Relaxed structures: Ti2Zn5Si

Films of Ti2Zn5Si with (100) faces were cut to different thicknesses. Each has the bulk's composition, and bare surfaces. Indices refer to the conventional cell of the ordered crystal (Pbam). The in-plane lattice was held at the bulk's, and all atoms relaxed.

Ti2Zn5Si (Pbam), relaxed in r2SCAN:
{"group": "Pbam", "cell": {"a": 5.498, "b": 10.996, "c": 3.776}, "sites": [["Si", "2d", 0, 0.5, 0.5], ["Ti", "4g", 0.2226, 0.3849, 0], ["Zn", "2b", 0, 0, 0.5], ["Zn", "4g", 0.2246, 0.1332, 0], ["Zn", "4h", 0.0222, 0.753, 0.5]]}

The (100) surface of Ti2Zn5Si (Pbam), 5.5 Å film, relaxed in PBEsol:
16
Lattice="10.9266 0 0 0 3.7566 0 0 0 18.1917" pbc="T T F"
Zn 4.017 0 6.724
Ti 1.301 0 6.911
Zn 8.193 1.878 7.522
Si 10.763 1.878 7.524
Zn 2.778 1.878 7.94
Zn 5.478 1.878 7.893
Zn 6.946 0 8.589
Ti 9.693 0 8.785
Ti 4.23 0 9.406
Zn 1.483 0 9.603
Zn 0.014 1.878 10.299
Zn 8.242 1.878 10.251
Zn 2.73 1.878 10.67
Si 5.3 1.878 10.668
Ti 6.764 0 11.28
Zn 9.48 0 11.468

The (100) surface of Ti2Zn5Si (Pbam), 8.2 Å film, relaxed in PBEsol:
24
Lattice="10.9266 0 0 0 3.7566 0 0 0 20.9238" pbc="T T F"
Ti 1.175 0 6.687
Zn 3.914 0 6.68
Zn 8.168 1.878 7.644
Si 10.805 1.878 7.64
Zn 2.703 1.878 7.843
Zn 5.418 1.878 7.777
Zn 6.902 0 8.717
Ti 9.681 0 8.916
Zn 1.434 0 9.293
Ti 4.166 0 9.389
Zn 8.23 1.878 10.306
Zn 0 1.878 10.462
Si 5.463 1.878 10.462
Zn 2.696 1.878 10.617
Ti 6.761 0 11.534
Zn 9.492 0 11.631
Ti 1.246 0 12.008
Zn 4.024 0 12.207
Zn 5.509 1.878 13.147
Zn 8.224 1.878 13.081
Si 0.121 1.878 13.284
Zn 2.759 1.878 13.279
Zn 7.013 0 14.244
Ti 9.751 0 14.237

The (100) surface of Ti2Zn5Si (Pbam), 8.2 Å film, relaxed in r2SCAN:
24
Lattice="10.9958 0 0 0 3.7761 0 0 0 20.9238" pbc="T T F"
Ti 1.177 0 6.674
Zn 3.927 0 6.674
Zn 8.21 1.888 7.635
Si 10.852 1.888 7.607
Zn 2.721 1.888 7.82
Zn 5.45 1.888 7.769
Zn 6.945 0 8.68
Ti 9.744 0 8.908
Zn 1.449 0 9.286
Ti 4.192 0 9.388
Zn 8.287 1.888 10.305
Zn 0 1.888 10.462
Si 5.498 1.888 10.462
Zn 2.708 1.888 10.618
Ti 6.804 0 11.535
Zn 9.547 0 11.638
Ti 1.252 0 12.016
Zn 4.051 0 12.243
Zn 8.275 1.888 13.104
Zn 5.546 1.888 13.155
Si 0.143 1.888 13.317
Zn 2.786 1.888 13.289
Zn 7.069 0 14.25
Ti 9.819 0 14.25

The (100) surface of Ti2Zn5Si (Pbam), 10.9 Å film, relaxed in PBEsol:
32
Lattice="10.9266 0 0 0 3.7566 0 0 0 23.6558" pbc="T T F"
Zn 3.89 0 6.594
Ti 1.173 0 6.7
Zn 5.467 1.878 7.746
Zn 8.23 1.878 7.695
Si 10.821 1.878 7.676
Zn 2.718 1.878 7.815
Zn 6.951 0 8.742
Ti 9.719 0 8.961
Zn 1.478 0 9.309
Ti 4.204 0 9.261
Si 5.476 1.878 10.433
Zn 8.253 1.878 10.36
Zn 0.037 1.878 10.474
Zn 2.723 1.878 10.619
Ti 6.754 0 11.602
Zn 9.52 0 11.693
Zn 4.057 0 11.963
Ti 1.29 0 12.054
Zn 8.186 1.878 13.037
Si 0.013 1.878 13.223
Zn 5.5 1.878 13.182
Zn 2.789 1.878 13.295
Zn 6.941 0 14.347
Ti 9.667 0 14.395
Ti 4.256 0 14.695
Zn 1.487 0 14.913
Zn 8.181 1.878 15.841
Zn 0.004 1.878 15.91
Zn 2.767 1.878 15.961
Si 5.358 1.878 15.98
Ti 6.637 0 16.956
Zn 9.353 0 17.062

The (100) surface of Ti2Zn5Si (Pbam), 10.9 Å film, relaxed in r2SCAN:
32
Lattice="10.9958 0 0 0 3.7761 0 0 0 23.6558" pbc="T T F"
Zn 3.912 0 6.577
Ti 1.185 0 6.685
Si 10.871 1.888 7.633
Zn 5.502 1.888 7.732
Zn 8.275 1.888 7.676
Zn 2.745 1.888 7.783
Zn 6.996 0 8.698
Ti 9.782 0 8.938
Zn 1.495 0 9.298
Ti 4.234 0 9.252
Zn 8.306 1.888 10.349
Si 5.512 1.888 10.428
Zn 0.039 1.888 10.46
Zn 2.739 1.888 10.616
Ti 6.795 0 11.601
Zn 9.578 0 11.687
Zn 4.08 0 11.969
Ti 1.298 0 12.055
Zn 8.237 1.888 13.039
Si 0.014 1.888 13.228
Zn 5.537 1.888 13.196
Zn 2.808 1.888 13.307
Zn 6.992 0 14.358
Ti 9.731 0 14.404
Ti 4.284 0 14.718
Zn 1.498 0 14.958
Zn 0.004 1.888 15.924
Zn 8.243 1.888 15.873
Zn 2.777 1.888 15.98
Si 5.373 1.888 16.023
Ti 6.683 0 16.97
Zn 9.41 0 17.079

The (100) surface of Ti2Zn5Si (Pbam), 13.7 Å film, relaxed in PBEsol:
40
Lattice="10.9266 0 0 0 3.7566 0 0 0 26.3878" pbc="T T F"
Zn 3.857 0 6.607
Ti 1.135 0 6.681
Zn 8.196 1.878 7.695
Si 10.783 1.878 7.655
Zn 2.682 1.878 7.809
Zn 5.43 1.878 7.767
Zn 6.92 0 8.751
Ti 9.686 0 8.951
Zn 1.448 0 9.283
Ti 4.175 0 9.278
Zn 8.218 1.878 10.361
Si 5.446 1.878 10.458
Zn 10.925 1.878 10.454
Zn 2.701 1.878 10.621
Ti 6.723 0 11.612
Zn 9.478 0 11.687
Ti 1.259 0 11.987
Zn 4.021 0 11.995
Zn 8.154 1.878 13.06
Si 0 1.878 13.194
Zn 5.463 1.878 13.194
Zn 2.773 1.878 13.328
Zn 6.905 0 14.393
Ti 9.668 0 14.401
Zn 1.448 0 14.701
Ti 4.203 0 14.776
Zn 8.225 1.878 15.767
Zn 0.001 1.878 15.934
Si 5.481 1.878 15.93
Zn 2.709 1.878 16.027
Ti 6.752 0 17.11
Zn 9.479 0 17.105
Ti 1.24 0 17.436
Zn 4.007 0 17.637
Zn 5.497 1.878 18.621
Zn 8.244 1.878 18.579
Si 0.144 1.878 18.733
Zn 2.73 1.878 18.693
Ti 9.792 0 19.707
Zn 7.07 0 19.781

The (100) surface of Ti2Zn5Si (Pbam), 13.7 Å film, relaxed in r2SCAN:
40
Lattice="10.9958 0 0 0 3.7761 0 0 0 26.3878" pbc="T T F"
Zn 3.874 0 6.579
Ti 1.142 0 6.653
Si 10.832 1.888 7.603
Zn 5.464 1.888 7.742
Zn 8.242 1.888 7.667
Zn 2.706 1.888 7.769
Zn 6.964 0 8.695
Ti 9.75 0 8.921
Zn 1.463 0 9.262
Ti 4.204 0 9.26
Zn 8.272 1.888 10.34
Zn 0 1.888 10.435
Si 5.482 1.888 10.443
Zn 2.718 1.888 10.608
Ti 6.766 0 11.6
Zn 9.536 0 11.677
Ti 1.266 0 11.977
Zn 4.044 0 11.992
Zn 8.206 1.888 13.056
Si 0 1.888 13.194
Zn 5.498 1.888 13.194
Zn 2.79 1.888 13.331
Zn 6.952 0 14.396
Ti 9.73 0 14.411
Zn 1.459 0 14.711
Ti 4.229 0 14.788
Zn 8.278 1.888 15.78
Si 5.514 1.888 15.944
Zn 0 1.888 15.953
Zn 2.723 1.888 16.048
Ti 6.792 0 17.128
Zn 9.533 0 17.126
Ti 1.246 0 17.467
Zn 4.032 0 17.693
Zn 5.532 1.888 18.646
Zn 8.29 1.888 18.619
Zn 2.754 1.888 18.721
Si 0.164 1.888 18.785
Ti 9.854 0 19.734
Zn 7.122 0 19.809
